Relaxed structures from a DFT study of an adlayer of NO on Si-terminated NiSi2(111)

They can include metastable forms and reference structures, such as a clean host or a free molecule. Learned potentials proposed many of the starting structures, and made any amorphous part.

A slab (N6Ni36O6Si72), relaxed in rev-vdW-DF2 with the first 54 atoms held:
120
Lattice="11.5344 0 0 -5.7672 9.9891 0 0 0 27.5" pbc="T T F"
Si 0 2.22 6
Si 3.845 2.22 6
Si 7.69 2.22 6
Si -1.922 5.55 6
Si 1.922 5.55 6
Si 5.767 5.55 6
Si -3.845 8.879 6
Si 0 8.879 6
Si 3.845 8.879 6
Ni 1.922 1.11 6.785
Ni 5.767 1.11 6.785
Ni 9.612 1.11 6.785
Ni 0 4.44 6.785
Ni 3.845 4.44 6.785
Ni 7.69 4.44 6.785
Ni -1.922 7.769 6.785
Ni 1.922 7.769 6.785
Ni 5.767 7.769 6.785
Si 0 0 7.57
Si 3.845 0 7.57
Si 7.69 0 7.57
Si -1.922 3.33 7.57
Si 1.922 3.33 7.57
Si 5.767 3.33 7.57
Si -3.845 6.659 7.57
Si 0 6.659 7.57
Si 3.845 6.659 7.57
Si 1.922 1.11 9.139
Si 5.767 1.11 9.139
Si 9.612 1.11 9.139
Si 0 4.44 9.139
Si 3.845 4.44 9.139
Si 7.69 4.44 9.139
Si -1.922 7.769 9.139
Si 1.922 7.769 9.139
Si 5.767 7.769 9.139
Ni 0 0 9.924
Ni 3.845 0 9.924
Ni 7.69 0 9.924
Ni -1.922 3.33 9.924
Ni 1.922 3.33 9.924
Ni 5.767 3.33 9.924
Ni -3.845 6.659 9.924
Ni 0 6.659 9.924
Ni 3.845 6.659 9.924
Si 0 2.22 10.709
Si 3.845 2.22 10.709
Si 7.69 2.22 10.709
Si -1.922 5.55 10.709
Si 1.922 5.55 10.709
Si 5.767 5.55 10.709
Si -3.845 8.879 10.709
Si 0 8.879 10.709
Si 3.845 8.879 10.709
Si 0.06 0.013 12.267
Si -1.885 3.347 12.282
Si 1.926 3.304 12.279
Si 5.781 3.298 12.286
Si 0.013 6.616 12.321
Si 3.898 6.627 12.288
Si -3.792 6.658 12.282
Si -1.905 9.932 12.314
Si 1.964 9.96 12.291
Ni 3.829 2.173 13.001
Ni 7.741 2.208 13.014
Ni 1.966 5.498 13.004
Ni 5.845 5.52 13.027
Ni 0.042 8.838 13.05
Ni 3.951 8.866 12.992
Ni 0.013 2.227 13.064
Ni -1.91 5.536 13.12
Ni -3.828 8.858 13.101
Si 2 7.73 13.696
Si 5.766 1.1 13.777
Si 3.873 4.409 13.811
Si 9.645 1.078 13.862
Si 7.711 4.389 13.944
Si 5.802 7.714 13.929
Si 1.889 1.084 13.955
Si 0.043 4.452 13.977
Si -1.913 7.768 14.014
Si 3.838 8.79 15.345
Si 7.654 2.126 15.363
Si 3.658 2.273 15.391
Si 5.755 5.482 15.389
Si -0.067 2.268 15.472
Si -2.043 5.528 15.547
Si -3.939 8.877 15.529
Si 1.839 5.629 15.775
Si -0.216 8.921 15.786
Ni 1.76 7.988 15.873
Ni 5.57 1.246 15.989
Ni 9.553 1.053 16.148
Ni 3.765 4.518 16.052
Ni 1.722 1.088 16.235
Ni 7.569 4.306 16.287
Ni -0.176 4.442 16.253
Ni -2.146 7.703 16.309
Ni 5.66 7.66 16.264
Si 9.521 3.232 16.947
Si 5.597 9.876 16.923
Si 7.546 6.537 16.994
Si 6.01 3.072 17.355
Si 2.439 9.673 17.386
N 1.005 5.356 17.529
Si 4.187 6.397 17.529
N -0.888 8.607 17.594
Si 4.6 0.348 17.748
Si 2.802 3.45 17.746
Si 1.24 7.094 17.822
N 2.397 1.78 17.9
N 6.075 1.334 18.049
N 4.529 3.884 18.028
O 7.245 0.612 18.475
O 1.639 4.412 18.473
N 2.891 7.26 18.491
O 3.31 0.897 18.625
O 4.766 5.192 18.647
O -0.081 7.839 18.572
O 3.198 8.691 18.58

A slab (N9Ni36O9Si72), relaxed in rev-vdW-DF2 with the first 54 atoms held:
126
Lattice="11.5344 0 0 -5.7672 9.9891 0 0 0 27.5" pbc="T T F"
Si 0 2.22 6
Si 3.845 2.22 6
Si 7.69 2.22 6
Si -1.922 5.55 6
Si 1.922 5.55 6
Si 5.767 5.55 6
Si -3.845 8.879 6
Si 0 8.879 6
Si 3.845 8.879 6
Ni 1.922 1.11 6.785
Ni 5.767 1.11 6.785
Ni 9.612 1.11 6.785
Ni 0 4.44 6.785
Ni 3.845 4.44 6.785
Ni 7.69 4.44 6.785
Ni -1.922 7.769 6.785
Ni 1.922 7.769 6.785
Ni 5.767 7.769 6.785
Si 0 0 7.57
Si 3.845 0 7.57
Si 7.69 0 7.57
Si -1.922 3.33 7.57
Si 1.922 3.33 7.57
Si 5.767 3.33 7.57
Si -3.845 6.659 7.57
Si 0 6.659 7.57
Si 3.845 6.659 7.57
Si 1.922 1.11 9.139
Si 5.767 1.11 9.139
Si 9.612 1.11 9.139
Si 0 4.44 9.139
Si 3.845 4.44 9.139
Si 7.69 4.44 9.139
Si -1.922 7.769 9.139
Si 1.922 7.769 9.139
Si 5.767 7.769 9.139
Ni 0 0 9.924
Ni 3.845 0 9.924
Ni 7.69 0 9.924
Ni -1.922 3.33 9.924
Ni 1.922 3.33 9.924
Ni 5.767 3.33 9.924
Ni -3.845 6.659 9.924
Ni 0 6.659 9.924
Ni 3.845 6.659 9.924
Si 0 2.22 10.709
Si 3.845 2.22 10.709
Si 7.69 2.22 10.709
Si -1.922 5.55 10.709
Si 1.922 5.55 10.709
Si 5.767 5.55 10.709
Si -3.845 8.879 10.709
Si 0 8.879 10.709
Si 3.845 8.879 10.709
Si 3.898 0.009 12.281
Si 1.959 3.337 12.296
Si 5.779 3.306 12.315
Si 9.582 3.322 12.29
Si 3.858 6.632 12.329
Si 0.067 6.69 12.296
Si 7.668 6.664 12.29
Si 1.937 9.956 12.306
Si 5.743 9.983 12.286
Ni -0.008 2.246 12.986
Ni -1.89 5.598 12.955
Ni -3.822 8.923 12.964
Ni 3.851 8.858 13.013
Ni 3.864 2.211 13.079
Ni 7.683 2.181 13.08
Ni 1.941 5.545 13.085
Ni 5.783 5.524 13.059
Ni 0.029 8.895 13.117
Si 1.897 1.124 13.842
Si 7.724 4.433 13.837
Si -0.013 4.455 13.84
Si -1.925 7.798 13.84
Si 5.769 7.776 13.824
Si 9.605 1.056 13.88
Si 3.867 4.426 14.033
Si 5.755 1.09 14.099
Si 1.973 7.772 14.08
Si -0.08 2.112 15.318
Si -1.94 5.525 15.274
Si -3.897 8.802 15.287
Si 7.671 1.95 15.548
Si 3.752 2.082 15.476
Si 1.84 5.419 15.485
Si -0.028 8.837 15.559
Si 5.737 5.216 15.827
Ni 7.91 4.175 16.044
Ni 5.934 7.437 16.04
Si 3.826 8.578 15.982
Ni 9.666 0.838 16.138
Ni 1.764 0.887 16.073
Ni -0.179 4.205 16.067
Ni -2.055 7.593 16.058
Ni 3.618 4.17 16.31
Ni 1.745 7.511 16.368
Ni 5.59 0.974 16.455
Si 3.57 0.223 17.401
Si 1.636 3.56 17.387
Si -0.279 6.884 17.392
N 5.167 4.531 17.541
Si 0.142 0.67 17.714
Si 6.626 3.542 17.739
Si -1.799 3.96 17.699
Si -3.759 7.307 17.665
N 3.306 7.916 17.718
N 1.58 1.787 17.896
N -0.384 5.109 17.888
Si 4.831 7.04 17.894
N -2.302 8.422 17.887
Si 8.658 0.465 18.057
N 6.293 1.89 18.128
N 8.084 4.588 18.151
N 10.171 1.383 18.382
N 6.257 8.016 18.383
O 2.76 1.222 18.596
O 0.802 4.548 18.586
O 4.847 5.526 18.608
O -1.139 7.837 18.602
O 7.916 5.942 18.658
O 2.921 8.909 18.724
O 7.423 1.266 18.802
O -1.494 2.733 18.808
O 6.116 9.365 18.783

A slab (N9Ni36O9Si72), relaxed in rev-vdW-DF2 with the first 54 atoms held:
126
Lattice="11.5344 0 0 -5.7672 9.9891 0 0 0 27.5" pbc="T T F"
Si 0 2.22 6
Si 3.845 2.22 6
Si 7.69 2.22 6
Si -1.922 5.55 6
Si 1.922 5.55 6
Si 5.767 5.55 6
Si -3.845 8.879 6
Si 0 8.879 6
Si 3.845 8.879 6
Ni 1.922 1.11 6.785
Ni 5.767 1.11 6.785
Ni 9.612 1.11 6.785
Ni 0 4.44 6.785
Ni 3.845 4.44 6.785
Ni 7.69 4.44 6.785
Ni -1.922 7.769 6.785
Ni 1.922 7.769 6.785
Ni 5.767 7.769 6.785
Si 0 0 7.57
Si 3.845 0 7.57
Si 7.69 0 7.57
Si -1.922 3.33 7.57
Si 1.922 3.33 7.57
Si 5.767 3.33 7.57
Si -3.845 6.659 7.57
Si 0 6.659 7.57
Si 3.845 6.659 7.57
Si 1.922 1.11 9.139
Si 5.767 1.11 9.139
Si 9.612 1.11 9.139
Si 0 4.44 9.139
Si 3.845 4.44 9.139
Si 7.69 4.44 9.139
Si -1.922 7.769 9.139
Si 1.922 7.769 9.139
Si 5.767 7.769 9.139
Ni 0 0 9.924
Ni 3.845 0 9.924
Ni 7.69 0 9.924
Ni -1.922 3.33 9.924
Ni 1.922 3.33 9.924
Ni 5.767 3.33 9.924
Ni -3.845 6.659 9.924
Ni 0 6.659 9.924
Ni 3.845 6.659 9.924
Si 0 2.22 10.709
Si 3.845 2.22 10.709
Si 7.69 2.22 10.709
Si -1.922 5.55 10.709
Si 1.922 5.55 10.709
Si 5.767 5.55 10.709
Si -3.845 8.879 10.709
Si 0 8.879 10.709
Si 3.845 8.879 10.709
Si 3.898 0.016 12.288
Si 1.976 3.346 12.288
Si 5.777 3.299 12.33
Si 9.59 3.293 12.3
Si 3.855 6.629 12.33
Si 7.668 6.623 12.3
Si 0.053 6.676 12.288
Si 1.933 9.959 12.33
Si 5.746 9.953 12.3
Ni 0.034 2.226 12.942
Ni -1.888 5.556 12.941
Ni -3.81 8.886 12.941
Ni 7.685 2.174 13.047
Ni 5.762 5.503 13.047
Ni 3.84 8.833 13.047
Ni 3.871 2.213 13.102
Ni 1.949 5.543 13.102
Ni 0.027 8.873 13.102
Si 1.909 1.114 13.81
Si 9.645 1.082 13.835
Si -0.013 4.443 13.81
Si 7.722 4.412 13.835
Si 5.8 7.742 13.835
Si -1.936 7.773 13.81
Si 5.782 1.089 14.088
Si 3.859 4.419 14.088
Si 1.937 7.748 14.088
Si -0.077 2.311 15.293
Si -2 5.641 15.293
Si -3.922 8.971 15.293
Si 3.751 2.15 15.512
Si 1.829 5.48 15.512
Si -0.094 8.809 15.512
Si 7.6 2.066 15.796
Si 5.678 5.396 15.797
Si 3.755 8.725 15.796
Ni 1.661 1.166 16.009
Ni -0.261 4.496 16.009
Ni -2.184 7.826 16.009
Ni 9.677 1.176 16.082
Ni 7.755 4.505 16.082
Ni 5.832 7.835 16.082
Ni 5.477 0.955 16.405
Ni 3.555 4.285 16.405
Ni 1.632 7.615 16.405
Si 1.82 3.015 17.414
Si -0.102 6.346 17.414
Si -2.025 9.675 17.414
N 6.988 1.625 17.605
N 5.066 4.955 17.605
N 3.143 8.285 17.605
N 2.081 0.505 17.813
N 0.159 3.835 17.813
N -1.764 7.165 17.813
Si 9.125 0.036 17.924
Si 7.202 3.366 17.924
Si 5.28 6.695 17.925
Si -1.309 2.661 17.965
Si -3.231 5.991 17.965
Si -5.154 9.32 17.965
O 7.697 0.703 18.526
O 5.775 4.033 18.526
O 3.852 7.363 18.526
O 2.185 1.772 18.595
O 0.263 5.102 18.595
O -1.66 8.432 18.595
N 10.717 0.156 18.718
N 8.795 3.486 18.718
N 6.873 6.816 18.718
O -0.63 1.551 19.069
O -2.552 4.881 19.069
O -4.474 8.211 19.069

A slab (N9Ni36O9Si72), relaxed in rev-vdW-DF2 with the first 54 atoms held:
126
Lattice="11.5344 0 0 -5.7672 9.9891 0 0 0 27.5" pbc="T T F"
Si 0 2.22 6
Si 3.845 2.22 6
Si 7.69 2.22 6
Si -1.922 5.55 6
Si 1.922 5.55 6
Si 5.767 5.55 6
Si -3.845 8.879 6
Si 0 8.879 6
Si 3.845 8.879 6
Ni 1.922 1.11 6.785
Ni 5.767 1.11 6.785
Ni 9.612 1.11 6.785
Ni 0 4.44 6.785
Ni 3.845 4.44 6.785
Ni 7.69 4.44 6.785
Ni -1.922 7.769 6.785
Ni 1.922 7.769 6.785
Ni 5.767 7.769 6.785
Si 0 0 7.57
Si 3.845 0 7.57
Si 7.69 0 7.57
Si -1.922 3.33 7.57
Si 1.922 3.33 7.57
Si 5.767 3.33 7.57
Si -3.845 6.659 7.57
Si 0 6.659 7.57
Si 3.845 6.659 7.57
Si 1.922 1.11 9.139
Si 5.767 1.11 9.139
Si 9.612 1.11 9.139
Si 0 4.44 9.139
Si 3.845 4.44 9.139
Si 7.69 4.44 9.139
Si -1.922 7.769 9.139
Si 1.922 7.769 9.139
Si 5.767 7.769 9.139
Ni 0 0 9.924
Ni 3.845 0 9.924
Ni 7.69 0 9.924
Ni -1.922 3.33 9.924
Ni 1.922 3.33 9.924
Ni 5.767 3.33 9.924
Ni -3.845 6.659 9.924
Ni 0 6.659 9.924
Ni 3.845 6.659 9.924
Si 0 2.22 10.709
Si 3.845 2.22 10.709
Si 7.69 2.22 10.709
Si -1.922 5.55 10.709
Si 1.922 5.55 10.709
Si 5.767 5.55 10.709
Si -3.845 8.879 10.709
Si 0 8.879 10.709
Si 3.845 8.879 10.709
Si 3.907 0.009 12.292
Si 11.505 0.002 12.292
Si 1.985 3.339 12.292
Si 5.778 3.311 12.326
Si 9.583 3.332 12.292
Si 3.855 6.64 12.326
Si 0.062 6.668 12.292
Si 7.661 6.661 12.292
Si 1.933 9.97 12.326
Ni 7.693 2.208 13.038
Ni 0.018 2.265 12.966
Ni 5.77 5.538 13.038
Ni -1.905 5.594 12.966
Ni -3.827 8.924 12.966
Ni 3.848 8.867 13.04
Ni 3.874 2.209 13.092
Ni 1.952 5.538 13.092
Ni 0.03 8.868 13.092
Si 1.906 1.13 13.839
Si 9.614 1.104 13.837
Si 7.691 4.434 13.836
Si -0.016 4.46 13.839
Si -1.938 7.789 13.839
Si 5.769 7.763 13.837
Si 5.811 1.091 14.069
Si 3.889 4.421 14.069
Si 1.966 7.75 14.069
Si -0.066 2.147 15.284
Si -1.989 5.476 15.284
Si -3.91 8.806 15.284
Si 3.784 2.064 15.492
Si 1.862 5.394 15.492
Si -0.061 8.723 15.492
Si 7.647 1.864 15.926
Si 5.725 5.194 15.926
Si 3.804 8.524 15.923
Ni 9.773 0.769 16.07
Ni 1.742 0.891 16.062
Ni 7.848 4.099 16.07
Ni -0.18 4.221 16.062
Ni 5.928 7.429 16.071
Ni -2.103 7.55 16.062
Ni 5.567 0.822 16.363
Ni 3.645 4.153 16.364
Ni 1.723 7.482 16.364
Si 3.54 0.239 17.395
Si 1.617 3.569 17.395
Si -0.305 6.899 17.395
Si 0.044 0.726 17.707
N 7.09 1.24 17.695
Si -1.879 4.056 17.707
N 5.166 4.569 17.697
Si -3.801 7.386 17.708
N 3.244 7.898 17.695
Si 8.636 0.415 17.913
N 1.519 1.793 17.874
Si 6.713 3.746 17.914
N -0.404 5.123 17.874
Si 4.791 7.075 17.914
N -2.326 8.452 17.875
N 10.04 1.431 18.384
N 8.117 4.762 18.384
N 6.195 8.091 18.384
O 2.688 1.216 18.592
O 0.765 4.544 18.592
O -1.157 7.875 18.593
O 6.718 2.273 18.702
O 4.796 5.603 18.704
O 2.874 8.932 18.702
O 9.874 2.776 18.786
O 7.952 6.106 18.788
O 6.03 9.435 18.787

A slab (N9Ni36O9Si72), relaxed in rev-vdW-DF2 with the first 54 atoms held:
126
Lattice="11.5344 0 0 -5.7672 9.9891 0 0 0 27.5" pbc="T T F"
Si 0 2.22 6
Si 3.845 2.22 6
Si 7.69 2.22 6
Si -1.922 5.55 6
Si 1.922 5.55 6
Si 5.767 5.55 6
Si -3.845 8.879 6
Si 0 8.879 6
Si 3.845 8.879 6
Ni 1.922 1.11 6.785
Ni 5.767 1.11 6.785
Ni 9.612 1.11 6.785
Ni 0 4.44 6.785
Ni 3.845 4.44 6.785
Ni 7.69 4.44 6.785
Ni -1.922 7.769 6.785
Ni 1.922 7.769 6.785
Ni 5.767 7.769 6.785
Si 0 0 7.57
Si 3.845 0 7.57
Si 7.69 0 7.57
Si -1.922 3.33 7.57
Si 1.922 3.33 7.57
Si 5.767 3.33 7.57
Si -3.845 6.659 7.57
Si 0 6.659 7.57
Si 3.845 6.659 7.57
Si 1.922 1.11 9.139
Si 5.767 1.11 9.139
Si 9.612 1.11 9.139
Si 0 4.44 9.139
Si 3.845 4.44 9.139
Si 7.69 4.44 9.139
Si -1.922 7.769 9.139
Si 1.922 7.769 9.139
Si 5.767 7.769 9.139
Ni 0 0 9.924
Ni 3.845 0 9.924
Ni 7.69 0 9.924
Ni -1.922 3.33 9.924
Ni 1.922 3.33 9.924
Ni 5.767 3.33 9.924
Ni -3.845 6.659 9.924
Ni 0 6.659 9.924
Ni 3.845 6.659 9.924
Si 0 2.22 10.709
Si 3.845 2.22 10.709
Si 7.69 2.22 10.709
Si -1.922 5.55 10.709
Si 1.922 5.55 10.709
Si 5.767 5.55 10.709
Si -3.845 8.879 10.709
Si 0 8.879 10.709
Si 3.845 8.879 10.709
Si 3.906 0.009 12.292
Si 11.505 0.002 12.292
Si 1.984 3.338 12.292
Si 5.777 3.311 12.326
Si 9.583 3.332 12.292
Si 3.855 6.641 12.326
Si 0.062 6.668 12.292
Si 7.66 6.661 12.292
Si 1.932 9.97 12.326
Ni 7.692 2.208 13.039
Ni 0.017 2.265 12.965
Ni 5.77 5.538 13.04
Ni -1.905 5.594 12.965
Ni -3.828 8.924 12.965
Ni 3.847 8.868 13.04
Ni 3.874 2.208 13.092
Ni 1.952 5.538 13.092
Ni 0.029 8.868 13.092
Si 1.906 1.13 13.839
Si 9.613 1.105 13.836
Si 7.691 4.434 13.836
Si -0.016 4.46 13.839
Si -1.939 7.789 13.839
Si 5.769 7.764 13.837
Si 5.81 1.091 14.069
Si 3.887 4.42 14.069
Si 1.964 7.75 14.069
Si -0.066 2.146 15.284
Si -1.988 5.475 15.284
Si -3.911 8.805 15.284
Si 3.784 2.063 15.492
Si 1.861 5.392 15.492
Si -0.061 8.722 15.492
Si 7.648 1.863 15.922
Si 5.725 5.192 15.923
Si 3.803 8.521 15.922
Ni 9.773 0.767 16.07
Ni 1.74 0.89 16.062
Ni 7.849 4.098 16.069
Ni -0.18 4.22 16.061
Ni 5.928 7.427 16.07
Ni -2.104 7.55 16.061
Ni 5.567 0.822 16.363
Ni 3.644 4.151 16.363
Ni 1.722 7.481 16.363
Si 3.538 0.239 17.396
Si 1.616 3.568 17.396
Si -0.306 6.898 17.396
Si 0.042 0.725 17.709
N 7.088 1.238 17.694
Si -1.88 4.055 17.706
N 5.166 4.568 17.694
Si -3.803 7.385 17.707
N 3.243 7.897 17.693
Si 8.635 0.415 17.912
N 1.518 1.791 17.876
Si 6.712 3.744 17.912
N -0.404 5.122 17.874
Si 4.79 7.074 17.912
N -2.327 8.451 17.874
N 10.038 1.431 18.384
N 8.116 4.76 18.382
N 6.193 8.09 18.384
O 2.686 1.214 18.593
O 0.763 4.544 18.593
O -1.16 7.872 18.593
O 6.718 2.271 18.701
O 4.793 5.601 18.701
O 2.874 8.931 18.7
O 9.875 2.776 18.786
O 7.951 6.105 18.787
O 6.03 9.435 18.788

A slab (N10Ni36O10Si72), relaxed in rev-vdW-DF2 with the first 54 atoms held:
128
Lattice="11.5344 0 0 -5.7672 9.9891 0 0 0 27.5" pbc="T T F"
Si 0 2.22 6
Si 3.845 2.22 6
Si 7.69 2.22 6
Si -1.922 5.55 6
Si 1.922 5.55 6
Si 5.767 5.55 6
Si -3.845 8.879 6
Si 0 8.879 6
Si 3.845 8.879 6
Ni 1.922 1.11 6.785
Ni 5.767 1.11 6.785
Ni 9.612 1.11 6.785
Ni 0 4.44 6.785
Ni 3.845 4.44 6.785
Ni 7.69 4.44 6.785
Ni -1.922 7.769 6.785
Ni 1.922 7.769 6.785
Ni 5.767 7.769 6.785
Si 0 0 7.57
Si 3.845 0 7.57
Si 7.69 0 7.57
Si -1.922 3.33 7.57
Si 1.922 3.33 7.57
Si 5.767 3.33 7.57
Si -3.845 6.659 7.57
Si 0 6.659 7.57
Si 3.845 6.659 7.57
Si 1.922 1.11 9.139
Si 5.767 1.11 9.139
Si 9.612 1.11 9.139
Si 0 4.44 9.139
Si 3.845 4.44 9.139
Si 7.69 4.44 9.139
Si -1.922 7.769 9.139
Si 1.922 7.769 9.139
Si 5.767 7.769 9.139
Ni 0 0 9.924
Ni 3.845 0 9.924
Ni 7.69 0 9.924
Ni -1.922 3.33 9.924
Ni 1.922 3.33 9.924
Ni 5.767 3.33 9.924
Ni -3.845 6.659 9.924
Ni 0 6.659 9.924
Ni 3.845 6.659 9.924
Si 0 2.22 10.709
Si 3.845 2.22 10.709
Si 7.69 2.22 10.709
Si -1.922 5.55 10.709
Si 1.922 5.55 10.709
Si 5.767 5.55 10.709
Si -3.845 8.879 10.709
Si 0 8.879 10.709
Si 3.845 8.879 10.709
Si 7.714 0.002 12.294
Si 1.942 3.347 12.294
Si 5.778 3.289 12.273
Si -1.926 3.359 12.273
Si 3.873 6.601 12.319
Si -3.829 6.665 12.304
Si 0.107 6.691 12.332
Si -1.891 9.965 12.288
Si 5.73 9.955 12.297
Ni -0.022 2.236 12.966
Ni 3.856 2.192 12.985
Ni 7.706 2.228 13.004
Ni 5.828 5.481 13.032
Ni -1.853 5.636 12.99
Ni 3.832 8.821 13.046
Ni -3.855 8.882 13.038
Ni 0.055 8.925 13.09
Ni 2.003 5.511 13.252
Si 1.88 1.116 13.701
Si 9.579 1.071 13.844
Si -0.013 4.405 13.845
Si 7.801 4.424 13.835
Si 5.756 7.698 13.888
Si -1.897 7.845 13.904
Si 5.805 1.173 14.029
Si 3.951 4.326 14.029
Si 1.889 7.787 14.077
Si 3.618 2.027 15.299
Si -0.101 2.074 15.325
Si -1.85 5.635 15.329
Si 5.963 5.34 15.398
Si 3.776 8.658 15.475
Si -0.101 9.029 15.528
Si 1.619 5.635 15.627
Si -4.055 8.634 15.742
Ni 1.728 0.847 15.904
Si 7.62 2.01 15.954
Ni 9.56 0.868 16.055
Ni -0.176 4.223 16.098
Ni 8.005 4.272 16.062
Ni 5.562 7.407 16.117
Ni -1.974 7.697 16.174
Ni 4.4 3.857 16.332
Ni 5.424 1.245 16.352
Ni 1.694 7.841 16.385
N 2.983 5.116 16.808
Si 3.427 0.532 17.455
Si 4.033 6.471 17.479
N 6.792 8.154 17.493
Si -0.158 7.297 17.573
Si 0.405 0.712 17.746
N 6.818 1.877 17.683
Si -1.827 3.813 17.698
Si 1.076 3.584 17.838
Si 6.735 3.658 17.822
Si 8.702 0.115 17.933
Si -3.265 7.315 17.901
O 2.414 4.526 18.041
N 2.729 7.505 18.037
N 10.201 1.123 18.072
N 5.15 4.224 18.1
N -2.112 8.729 18.065
N 8.205 4.626 18.221
N -0.338 4.641 18.258
O -5.264 9.161 18.42
O 7.397 0.929 18.629
N 1.31 1.998 18.615
O 9.957 2.429 18.649
O 4.916 5.531 18.608
O 2.723 1.55 18.688
O -0.213 5.977 18.675
O -0.808 8.47 18.671
O 3.19 8.693 18.747
O -3.353 5.988 18.916

A slab (N10Ni36O10Si72), relaxed in rev-vdW-DF2 with the first 54 atoms held:
128
Lattice="11.5344 0 0 -5.7672 9.9891 0 0 0 27.5" pbc="T T F"
Si 0 2.22 6
Si 3.845 2.22 6
Si 7.69 2.22 6
Si -1.922 5.55 6
Si 1.922 5.55 6
Si 5.767 5.55 6
Si -3.845 8.879 6
Si 0 8.879 6
Si 3.845 8.879 6
Ni 1.922 1.11 6.785
Ni 5.767 1.11 6.785
Ni 9.612 1.11 6.785
Ni 0 4.44 6.785
Ni 3.845 4.44 6.785
Ni 7.69 4.44 6.785
Ni -1.922 7.769 6.785
Ni 1.922 7.769 6.785
Ni 5.767 7.769 6.785
Si 0 0 7.57
Si 3.845 0 7.57
Si 7.69 0 7.57
Si -1.922 3.33 7.57
Si 1.922 3.33 7.57
Si 5.767 3.33 7.57
Si -3.845 6.659 7.57
Si 0 6.659 7.57
Si 3.845 6.659 7.57
Si 1.922 1.11 9.139
Si 5.767 1.11 9.139
Si 9.612 1.11 9.139
Si 0 4.44 9.139
Si 3.845 4.44 9.139
Si 7.69 4.44 9.139
Si -1.922 7.769 9.139
Si 1.922 7.769 9.139
Si 5.767 7.769 9.139
Ni 0 0 9.924
Ni 3.845 0 9.924
Ni 7.69 0 9.924
Ni -1.922 3.33 9.924
Ni 1.922 3.33 9.924
Ni 5.767 3.33 9.924
Ni -3.845 6.659 9.924
Ni 0 6.659 9.924
Ni 3.845 6.659 9.924
Si 0 2.22 10.709
Si 3.845 2.22 10.709
Si 7.69 2.22 10.709
Si -1.922 5.55 10.709
Si 1.922 5.55 10.709
Si 5.767 5.55 10.709
Si -3.845 8.879 10.709
Si 0 8.879 10.709
Si 3.845 8.879 10.709
Si 7.703 0.021 12.295
Si 5.793 3.291 12.284
Si -1.925 3.373 12.271
Si 1.945 3.351 12.288
Si -3.834 6.648 12.31
Si 3.858 6.605 12.334
Si 0.071 6.665 12.322
Si -1.892 9.924 12.268
Si 5.735 9.954 12.287
Ni 3.857 2.153 12.941
Ni -0.008 2.246 12.965
Ni 5.815 5.479 13.048
Ni -1.887 5.621 13.035
Ni 3.812 8.843 13.017
Ni -3.841 8.876 13.04
Ni 7.72 2.252 13.061
Ni 0.06 8.895 13.063
Ni 1.965 5.514 13.229
Si 1.877 1.107 13.647
Si 9.618 1.069 13.822
Si 5.742 7.746 13.814
Si 5.784 1.116 13.947
Si 3.909 4.325 13.902
Si -0.031 4.404 13.888
Si 7.791 4.414 14.026
Si -1.906 7.804 13.953
Si 1.889 7.775 14.061
Si 3.572 1.929 15.223
Si -0.091 2.075 15.326
Si -1.911 5.562 15.428
Si 3.77 8.735 15.441
Si 6.013 5.372 15.528
Si -0.104 8.918 15.481
Si 1.582 5.549 15.631
Ni 1.707 0.762 15.843
Si -4.005 8.549 15.762
Si 7.49 1.735 15.867
Ni 8.859 3.482 15.932
Ni 5.575 7.465 16.012
Ni 9.549 0.956 16.055
Ni 4.402 3.758 16.057
Ni 5.376 1.124 16.243
Ni -0.208 4.177 16.158
Ni -1.97 7.605 16.242
Ni 1.711 7.747 16.359
N 3.013 5.014 16.713
N 5.771 4.5 17.21
Si 3.461 0.487 17.33
Si 4.087 6.396 17.328
N 6.887 8.033 17.468
N 6.71 1.734 17.618
Si -0.14 7.203 17.593
Si 0.511 0.603 17.735
Si 7.151 3.483 17.678
Si 8.799 0.123 17.946
Si 1.126 3.501 17.856
N -2.01 8.759 17.92
O 2.533 4.381 17.968
N 2.808 7.426 17.979
N 10.35 1.026 18.126
Si -1.802 3.709 18.121
O 5.183 5.387 18.221
N -0.247 4.579 18.343
Si -3.201 7.442 18.323
O -5.191 9.054 18.385
O 7.421 0.846 18.569
O 2.854 1.497 18.587
N 1.438 1.898 18.581
O -0.713 8.509 18.573
O 3.324 8.633 18.615
O -0.092 5.92 18.726
O -1.095 2.305 18.765
N 8.25 4.075 18.751
O -3.091 6.697 19.651
